Relaxed structures: Pm-3n Nb3Ge(110) on Ima2 Ca2Ga2O5(010)

2 cells of Nb3Ge(110) on 1 of Ca2Ga2O5(010), with [001] along [001]; the film is strained by +4.1% and +0.4% in the plane and −1.6% along its normal. The learned potential PET-MAD placed the film on the substrate, for up to three pairs of terminations. DFT then relaxed up to 6 Å on each side of the interface, with the rest of the substrate held and the rest of the film rigid, and the same atoms of each slab alone.

The interface (28 Ca, 28 Ga, 16 Ge, 48 Nb and 70 O atoms), relaxed in r2SCAN+rVV10:
190
Lattice="5.3456 0 0 0 14.5744 0 0 0 46.08" pbc="T T F"
O 4.294 7.371 6.507
O 4.292 14.496 6.507
O 0.68 10.931 6.902
O 2.547 2.04 7.181
O 2.545 5.252 7.18
Ca 0.135 1.558 7.384
Ca 0.135 5.734 7.386
Ga 2.343 10.93 7.492
Ga 2.946 0.212 7.684
Ga 2.948 7.081 7.685
Ca 5.263 8.989 7.692
Ca 5.263 12.876 7.689
Ga 2.386 3.646 7.999
O 3.023 9.388 8.05
O 3.023 12.471 8.05
O 0.476 3.645 8.275
O 1.366 0.091 8.759
O 1.368 7.196 8.765
O 4.041 0.398 9.207
O 4.044 6.891 9.207
O 3.253 3.644 9.688
Ga 5.131 3.643 10.001
O 0.219 9.327 10.018
O 0.214 12.536 10.016
Ca 2.695 8.833 10.233
Ca 2.697 13.03 10.232
Ga 0.078 7.297 10.394
Ga 0.078 14.568 10.394
Ca 2.647 1.607 10.592
Ca 2.647 5.682 10.591
O 0.302 2.079 10.8
O 0.3 5.208 10.802
Ga 5.162 10.932 10.792
O 3.288 10.931 11.087
O 1.402 7.5 11.819
O 4.075 7.5 11.767
O 1.402 14.361 11.819
O 4.075 14.361 11.767
O 0.63 10.931 12.499
O 2.922 2.052 12.792
O 2.922 5.235 12.792
Ga 2.505 10.931 12.796
Ca 0.016 1.56 13.037
Ca 0.016 5.727 13.037
Ga 2.751 0 13.186
Ga 2.751 7.287 13.186
Ca 0.016 8.848 13.334
Ca 0.016 13.014 13.334
Ga 2.505 3.644 13.575
O 2.922 9.339 13.579
O 2.922 12.522 13.579
O 0.63 3.644 13.872
O 1.402 0.213 14.552
O 4.075 0.213 14.604
O 1.402 7.074 14.552
O 4.075 7.074 14.604
O 3.303 3.644 15.284
Ga 5.178 3.644 15.581
O 0.249 9.339 15.577
O 0.249 12.522 15.577
Ca 2.688 8.848 15.823
Ca 2.688 13.014 15.823
Ga 0.078 0 15.971
Ga 0.078 7.287 15.971
Ca 2.688 1.56 16.119
Ca 2.688 5.727 16.119
O 0.249 2.052 16.364
O 0.249 5.235 16.364
Ga 5.178 10.931 16.36
O 3.303 10.931 16.657
O 4.075 7.5 17.337
O 4.075 14.361 17.337
O 1.402 7.5 17.39
O 1.402 14.361 17.39
O 0.63 10.931 18.069
O 2.922 2.052 18.362
O 2.922 5.235 18.362
Ga 2.505 10.931 18.366
Ca 0.016 1.56 18.608
Ca 0.016 5.727 18.608
Ga 2.751 0 18.756
Ga 2.751 7.287 18.756
Ca 0.016 8.848 18.904
Ca 0.016 13.014 18.904
Ga 2.505 3.644 19.145
O 2.922 9.339 19.149
O 2.922 12.522 19.149
O 0.63 3.644 19.442
O 4.161 0.198 20.083
O 1.402 7.102 20.104
O 1.471 0.244 20.227
O 4.054 7.086 20.161
O 3.272 3.63 20.866
Ga 5.134 3.653 21.069
O 0.275 9.252 21.138
O 0.245 12.478 21.349
Ca 2.657 8.764 21.374
Ga 0.07 0.312 21.504
Ga 0.048 7.298 21.511
Ca 2.721 13.127 21.458
Ca 2.642 5.724 21.633
O 0.261 5.286 21.658
Ga 5.109 10.8 21.887
O 0.285 2.2 22.006
O 3.238 10.816 22.036
Ca 2.669 1.78 22.187
O 4.08 0.1 22.826
O 4.037 7.412 22.915
O 1.355 7.39 23.035
O 1.39 0.053 23.168
O 0.559 10.725 23.661
Ca 5.237 12.963 23.725
Ca 5.257 5.496 23.78
Ga 2.431 10.892 23.758
O 2.918 5.174 23.868
O 2.952 12.58 23.965
Ca 0.025 1.599 24.308
Ga 2.689 7.045 24.426
O 3.104 2.311 24.481
Ca 5.336 8.625 24.512
O 3.141 9.462 24.583
O 0.639 3.679 24.73
Ga 2.586 14.262 24.677
Ga 2.559 4.046 25.305
O 5.334 6.145 25.875
O 0.131 13.16 25.897
Nb 3.038 1.699 26.479
Nb 2.738 9.168 26.525
Nb 0.029 4.114 26.57
Nb 0.264 11.288 26.647
Nb 1.338 6.707 27.375
Nb 3.994 6.68 27.402
Nb 4.043 13.852 27.362
Nb 1.392 13.98 27.383
Nb 2.625 3.86 28.065
Nb 0.043 2.081 28.168
Nb 0.01 9.332 28.172
Nb 2.699 11.15 28.221
Ge 2.744 1.157 29.186
Ge 0.031 4.843 29.204
Ge 2.707 8.446 29.212
Ge 0.059 12.087 29.209
Nb 0.048 0.293 29.987
Nb 2.714 5.71 29.964
Nb 0.037 7.587 30.012
Nb 2.731 12.99 29.964
Nb 1.365 2.976 30.925
Nb 4.023 2.985 30.921
Nb 1.363 10.271 30.949
Nb 4.038 10.272 30.958
Nb 2.689 0.255 31.821
Nb 0.02 5.72 31.815
Nb 2.689 7.542 31.821
Nb 0.02 13.007 31.815
Ge 0.02 1.166 32.7
Ge 2.692 4.81 32.701
Ge 0.02 8.453 32.7
Ge 2.692 12.098 32.701
Nb 2.692 2.075 33.582
Nb 0.015 3.902 33.58
Nb 2.692 9.362 33.582
Nb 0.015 11.189 33.58
Nb 1.357 6.63 34.487
Nb 4.027 6.633 34.487
Nb 1.357 13.917 34.487
Nb 4.027 13.92 34.487
Nb 0.019 2.089 35.42
Nb 2.69 3.895 35.421
Nb 0.019 9.376 35.42
Nb 2.69 11.182 35.421
Ge 2.691 1.193 36.269
Ge 0.018 4.792 36.266
Ge 2.691 8.48 36.269
Ge 0.018 12.079 36.266
Nb 0.02 0.159 37.137
Nb 2.69 5.828 37.138
Nb 0.02 7.446 37.137
Nb 2.69 13.116 37.138
Nb 1.355 2.994 38.049
Nb 4.03 2.996 38.048
Nb 1.355 10.281 38.049
Nb 4.03 10.284 38.048
Nb 2.682 0.387 39.001
Nb 0.025 5.61 38.997
Nb 2.682 7.674 39.001
Nb 0.025 12.898 38.997
Ge 0.015 1.133 39.595
Ge 2.694 4.859 39.595
Ge 0.015 8.42 39.595
Ge 2.694 12.146 39.595

The strained slab of Pm-3n Nb3Ge(110) alone (16 Ge and 48 Nb atoms), relaxed in r2SCAN+rVV10:
64
Lattice="5.3456 0 0 0 14.5744 0 0 0 26.88" pbc="T T F"
Nb 2.758 1.815 6.956
Nb 0.084 4.16 6.955
Nb 2.758 9.102 6.956
Nb 0.084 11.447 6.955
Nb 1.427 6.63 7.891
Nb 4.1 6.629 7.891
Nb 1.427 13.918 7.891
Nb 4.1 13.916 7.891
Nb 0.089 2.166 8.446
Nb 2.762 3.806 8.447
Nb 0.089 9.454 8.446
Nb 2.762 11.093 8.447
Ge 2.762 1.208 9.557
Ge 0.089 4.763 9.556
Ge 2.762 8.495 9.557
Ge 0.089 12.05 9.556
Nb 0.088 0.277 10.301
Nb 2.761 5.694 10.302
Nb 0.088 7.565 10.301
Nb 2.761 12.982 10.302
Nb 1.425 2.985 11.271
Nb 4.098 2.986 11.271
Nb 1.425 10.273 11.271
Nb 4.098 10.273 11.271
Nb 2.761 0.253 12.158
Nb 0.091 5.718 12.152
Nb 2.761 7.54 12.158
Nb 0.091 13.005 12.152
Ge 0.092 1.164 13.037
Ge 2.763 4.808 13.038
Ge 0.092 8.451 13.037
Ge 2.763 12.096 13.038
Nb 2.764 2.073 13.919
Nb 0.086 3.9 13.917
Nb 2.764 9.36 13.919
Nb 0.086 11.187 13.917
Nb 1.428 6.628 14.823
Nb 4.098 6.631 14.824
Nb 1.428 13.915 14.823
Nb 4.098 13.918 14.824
Nb 0.091 2.087 15.757
Nb 2.761 3.893 15.758
Nb 0.091 9.374 15.757
Nb 2.761 11.18 15.758
Ge 2.763 1.191 16.605
Ge 0.089 4.79 16.603
Ge 2.763 8.479 16.605
Ge 0.089 12.077 16.603
Nb 0.092 0.157 17.474
Nb 2.761 5.827 17.475
Nb 0.092 7.444 17.474
Nb 2.761 13.114 17.475
Nb 1.427 2.992 18.385
Nb 4.102 2.994 18.385
Nb 1.427 10.279 18.385
Nb 4.102 10.282 18.385
Nb 2.754 0.385 19.337
Nb 0.097 5.608 19.334
Nb 2.754 7.672 19.337
Nb 0.097 12.896 19.334
Ge 0.087 1.131 19.931
Ge 2.765 4.857 19.931
Ge 0.087 8.418 19.931
Ge 2.765 12.145 19.931

The interface (28 Ca, 28 Ga, 16 Ge, 48 Nb and 70 O atoms), relaxed in r2SCAN+rVV10:
190
Lattice="5.3456 0 0 0 14.5744 0 0 0 48" pbc="T T F"
O 0.966 7.349 7.517
O 4.321 14.499 7.451
O 0.661 10.903 7.838
O 2.605 2.127 8.065
O 2.974 5.313 8.152
Ca 0.232 1.568 8.304
Ga 2.335 10.752 8.339
Ca 5.219 5.728 8.482
Ga 3.002 0.343 8.591
Ga 2.431 7.142 8.595
Ca 5.245 8.951 8.63
Ca 5.266 12.844 8.633
O 2.944 9.092 8.733
Ga 2.473 3.733 8.912
O 3.184 12.1 9.084
O 0.593 3.687 9.224
O 1.438 0.03 9.57
O 4.076 7.094 9.944
O 4.079 0.369 10.143
O 1.45 6.929 10.164
O 3.296 3.6 10.607
Ga 5.17 3.606 10.941
O 0.281 9.372 10.911
O 0.256 12.562 10.979
Ca 2.703 12.98 11.106
Ca 2.694 8.796 11.166
Ga 0.06 7.274 11.359
Ga 0.077 14.538 11.376
Ca 2.76 5.681 11.541
Ca 2.679 1.587 11.554
O 0.342 2.029 11.713
Ga 5.182 10.939 11.736
O 0.127 5.17 11.801
O 3.311 10.913 12.049
O 4.075 7.5 12.726
O 4.075 14.361 12.726
O 1.402 7.5 12.779
O 1.402 14.361 12.779
O 0.63 10.931 13.458
O 2.922 2.052 13.752
O 2.922 5.235 13.752
Ga 2.505 10.931 13.756
Ca 0.016 1.56 13.997
Ca 0.016 5.727 13.997
Ga 2.751 0 14.145
Ga 2.751 7.287 14.145
Ca 0.016 8.848 14.293
Ca 0.016 13.014 14.293
Ga 2.505 3.644 14.534
O 2.922 9.339 14.539
O 2.922 12.522 14.539
O 0.63 3.644 14.832
O 1.402 0.213 15.511
O 1.402 7.074 15.511
O 4.075 0.213 15.564
O 4.075 7.074 15.564
O 3.303 3.644 16.243
Ga 5.178 3.644 16.541
O 0.249 9.339 16.537
O 0.249 12.522 16.537
Ca 2.688 8.848 16.782
Ca 2.688 13.014 16.782
Ga 0.078 0 16.93
Ga 0.078 7.287 16.93
Ca 2.688 1.56 17.078
Ca 2.688 5.727 17.078
O 0.249 2.052 17.324
O 0.249 5.235 17.324
Ga 5.178 10.931 17.319
O 3.303 10.931 17.617
O 1.402 7.5 18.349
O 4.075 7.5 18.296
O 1.402 14.361 18.349
O 4.075 14.361 18.296
O 0.63 10.931 19.028
O 2.922 2.052 19.322
O 2.922 5.235 19.322
Ga 2.505 10.931 19.326
Ca 0.016 1.56 19.567
Ca 0.016 5.727 19.567
Ga 2.751 0 19.715
Ga 2.751 7.287 19.715
Ca 0.016 8.848 19.863
Ca 0.016 13.014 19.863
Ga 2.505 3.644 20.105
O 2.922 9.339 20.109
O 2.922 12.522 20.109
O 0.63 3.644 20.402
O 4.175 7.049 20.978
O 4.078 0.205 21.132
O 1.441 0.266 21.081
O 1.508 7.049 21.244
O 3.268 3.655 21.845
O 0.333 12.599 22.005
Ga 5.142 3.635 22.059
O 0.177 9.32 22.17
Ca 2.693 13.019 22.322
Ga 0.018 7.104 22.434
Ga 0.115 14.559 22.432
Ca 2.609 8.865 22.525
Ca 2.739 1.56 22.688
Ga 5.184 11.027 22.724
O 0.207 2.016 22.78
O 0.26 5.133 22.946
Ca 2.597 5.666 23.006
O 3.396 11.103 23.247
O 4.014 7.279 23.7
O 4.192 14.301 23.868
O 1.472 14.386 23.923
O 1.258 7.354 24.172
O 0.754 10.998 24.321
Ca 5.045 9.014 24.724
Ca 0.171 1.6 24.906
O 2.872 9.297 25.04
Ga 2.523 11.112 25.046
O 2.854 1.832 25.053
Ca 5.232 5.697 25.142
Ca 0.201 12.933 25.281
Ga 2.902 14.446 25.292
O 2.849 5.23 25.467
O 0.219 3.596 25.837
Ga 2.132 7.826 25.844
O 4.282 11.412 26.348
Ga 2.861 2.364 26.856
Nb 2.87 5.356 27.327
Nb 2.858 12.529 27.413
O 4.707 6.131 27.503
O 0.941 13.357 27.51
Nb 0.174 3.021 27.607
Nb 5.214 10.34 27.705
Nb 4.097 0.44 28.466
Nb 1.434 0.51 28.498
Nb 1.506 7.792 28.455
Nb 4.181 7.846 28.549
Nb 0.146 5.042 29.229
Nb 0.255 12.24 29.245
Nb 2.749 3.364 29.253
Nb 2.79 10.541 29.279
Ge 0.174 2.338 30.297
Ge 2.738 5.976 30.275
Ge 0.119 9.625 30.321
Ge 2.865 13.213 30.279
Nb 2.85 1.421 31.028
Nb 0.08 6.856 31.042
Nb 0.132 14.12 31.025
Nb 2.778 8.742 31.077
Nb 1.487 4.173 32.019
Nb 4.154 4.162 31.986
Nb 4.142 11.443 32.038
Nb 1.47 11.457 32.013
Nb 0.143 1.435 32.903
Nb 2.819 6.9 32.897
Nb 0.143 8.722 32.903
Nb 2.819 14.187 32.897
Ge 2.819 2.346 33.781
Ge 0.145 5.99 33.782
Ge 2.819 9.633 33.781
Ge 0.145 13.278 33.782
Nb 0.146 3.255 34.664
Nb 2.814 5.082 34.661
Nb 0.146 10.542 34.664
Nb 2.814 12.369 34.661
Nb 1.48 0.526 35.568
Nb 4.156 0.523 35.568
Nb 1.48 7.813 35.568
Nb 4.156 7.81 35.568
Nb 2.818 3.269 36.501
Nb 0.143 5.075 36.502
Nb 2.818 10.556 36.501
Nb 0.143 12.362 36.502
Ge 0.145 2.373 37.35
Ge 2.817 5.972 37.348
Ge 0.145 9.661 37.35
Ge 2.817 13.259 37.348
Nb 2.819 1.339 38.218
Nb 0.143 7.009 38.22
Nb 2.819 8.626 38.218
Nb 0.143 14.296 38.22
Nb 1.484 4.177 39.13
Nb 4.155 4.174 39.13
Nb 1.484 11.464 39.13
Nb 4.155 11.461 39.13
Nb 0.136 1.567 40.082
Nb 2.824 6.79 40.078
Nb 0.136 8.854 40.082
Nb 2.824 14.078 40.078
Ge 2.814 2.313 40.676
Ge 0.147 6.039 40.676
Ge 2.814 9.601 40.676
Ge 0.147 13.327 40.676

The interface (28 Ca, 28 Ga, 16 Ge, 48 Nb and 70 O atoms), relaxed in r2SCAN+rVV10:
190
Lattice="5.3456 0 0 0 14.5744 0 0 0 48" pbc="T T F"
O 1.135 7.356 7.429
O 1.134 14.507 7.43
O 0.627 10.93 7.832
O 3.067 2.041 8.059
O 3.063 5.251 8.056
Ga 2.344 10.927 8.247
Ca 5.335 1.585 8.362
Ca 5.335 5.705 8.354
Ga 2.546 0.203 8.54
Ga 2.546 7.092 8.541
Ca 5.325 8.951 8.552
Ca 5.324 12.91 8.552
Ga 2.588 3.647 8.792
O 3.025 9.343 8.751
O 3.023 12.51 8.752
O 0.711 3.646 9.138
O 4.104 0.163 9.748
O 4.104 7.12 9.751
O 1.469 0.322 10.065
O 1.469 6.966 10.065
O 3.329 3.645 10.528
Ga 5.196 3.645 10.85
O 0.266 9.338 10.856
O 0.263 12.525 10.856
Ca 2.705 8.831 11.063
Ca 2.707 13.031 11.06
Ga 0.074 7.301 11.271
Ga 0.074 14.561 11.273
Ca 2.735 1.608 11.455
Ca 2.733 5.681 11.456
Ga 5.187 10.931 11.646
O 0.163 2.063 11.674
O 0.165 5.223 11.677
O 3.307 10.931 11.945
O 4.075 7.5 12.635
O 4.075 14.361 12.635
O 1.402 7.5 12.688
O 1.402 14.361 12.688
O 0.63 10.931 13.367
O 2.922 2.052 13.661
O 2.922 5.235 13.661
Ga 2.505 10.931 13.665
Ca 0.016 1.56 13.906
Ca 0.016 5.727 13.906
Ga 2.751 0 14.054
Ga 2.751 7.287 14.054
Ca 0.016 8.848 14.202
Ca 0.016 13.014 14.202
Ga 2.505 3.644 14.443
O 2.922 9.339 14.447
O 2.922 12.522 14.447
O 0.63 3.644 14.741
O 1.402 0.213 15.42
O 1.402 7.074 15.42
O 4.075 0.213 15.473
O 4.075 7.074 15.473
O 3.303 3.644 16.152
Ga 5.178 3.644 16.45
O 0.249 9.339 16.446
O 0.249 12.522 16.446
Ca 2.688 8.848 16.691
Ca 2.688 13.014 16.691
Ga 0.078 0 16.839
Ga 0.078 7.287 16.839
Ca 2.688 1.56 16.987
Ca 2.688 5.727 16.987
O 0.249 2.052 17.233
O 0.249 5.235 17.233
Ga 5.178 10.931 17.228
O 3.303 10.931 17.526
O 4.075 7.5 18.205
O 4.075 14.361 18.205
O 1.402 7.5 18.258
O 1.402 14.361 18.258
O 0.63 10.931 18.937
O 2.922 2.052 19.231
O 2.922 5.235 19.231
Ga 2.505 10.931 19.235
Ca 0.016 1.56 19.476
Ca 0.016 5.727 19.476
Ga 2.751 0 19.624
Ga 2.751 7.287 19.624
Ca 0.016 8.848 19.772
Ca 0.016 13.014 19.772
Ga 2.505 3.644 20.013
O 2.922 9.339 20.018
O 2.922 12.522 20.018
O 0.63 3.644 20.311
O 1.421 0.236 20.99
O 1.397 7.079 20.976
O 4.049 7.095 21.042
O 4.079 0.217 21.067
O 3.279 3.61 21.741
Ga 5.16 3.603 21.996
O 0.255 9.34 21.987
O 0.227 12.529 22.004
Ca 2.659 8.832 22.241
Ca 2.78 13.028 22.218
Ga 0.122 0.046 22.399
Ga 0.043 7.297 22.366
Ca 2.638 5.702 22.613
O 0.176 5.244 22.677
Ca 2.701 1.592 22.763
O 0.262 2.054 22.847
Ga 5.237 10.927 22.758
O 3.376 10.891 23.12
O 1.515 14.276 23.743
O 1.323 7.507 23.783
O 4.022 7.502 23.792
O 4.179 14.417 23.82
O 0.786 10.913 24.444
Ca 0.023 5.648 24.839
Ga 2.604 11.036 24.807
O 2.569 5.344 24.913
Ca 5.287 1.62 25.149
Ca 5.321 8.86 25.218
Ca 0.134 13.025 25.18
Ga 2.756 14.441 25.207
O 2.863 1.782 25.264
Ga 2.666 7.263 25.255
O 3.175 12.606 25.585
O 0.087 3.68 25.68
O 3.591 10.079 26.034
O 1.239 0.05 26.463
Ga 2.526 4.737 26.73
Nb 2.427 1.765 27.341
O 0.449 8.32 27.407
Nb 2.368 9.002 27.397
Nb 5.105 4.06 27.516
Nb 4.166 11.478 27.55
Nb 0.87 6.557 28.411
Nb 3.541 6.668 28.415
Nb 0.783 13.945 28.381
Nb 3.494 13.954 28.552
Nb 4.995 9.435 29.056
Nb 4.865 2.1 29.188
Nb 2.231 3.803 29.152
Nb 2.123 11.118 29.175
Ge 2.155 1.201 30.157
Ge 4.926 4.774 30.191
Ge 2.261 8.463 30.194
Ge 4.865 12.079 30.178
Nb 4.885 7.585 30.913
Nb 4.863 0.287 30.962
Nb 2.252 5.693 30.96
Nb 2.176 12.994 30.956
Nb 0.885 2.957 31.915
Nb 3.548 2.973 31.899
Nb 0.867 10.264 31.891
Nb 3.54 10.265 31.905
Nb 2.204 0.238 32.799
Nb 4.88 5.704 32.793
Nb 2.204 7.525 32.799
Nb 4.88 12.991 32.793
Ge 4.88 1.149 33.677
Ge 2.206 4.794 33.678
Ge 4.88 8.437 33.677
Ge 2.206 12.081 33.678
Nb 2.207 2.058 34.559
Nb 4.875 3.885 34.557
Nb 2.207 9.345 34.559
Nb 4.875 11.173 34.557
Nb 0.871 6.613 35.464
Nb 3.541 6.617 35.464
Nb 0.871 13.9 35.464
Nb 3.541 13.904 35.464
Nb 4.88 2.072 36.397
Nb 2.204 3.878 36.398
Nb 4.88 9.36 36.397
Nb 2.204 11.165 36.398
Ge 2.206 1.177 37.246
Ge 4.878 4.775 37.243
Ge 2.206 8.464 37.246
Ge 4.878 12.062 37.243
Nb 4.88 0.142 38.114
Nb 2.204 5.812 38.115
Nb 4.88 7.429 38.114
Nb 2.204 13.099 38.115
Nb 0.87 2.977 39.026
Nb 3.545 2.98 39.026
Nb 0.87 10.264 39.026
Nb 3.545 10.267 39.026
Nb 2.197 0.37 39.978
Nb 4.885 5.594 39.974
Nb 2.197 7.658 39.978
Nb 4.885 12.881 39.974
Ge 4.875 1.117 40.572
Ge 2.208 4.843 40.572
Ge 4.875 8.404 40.572
Ge 2.208 12.13 40.572
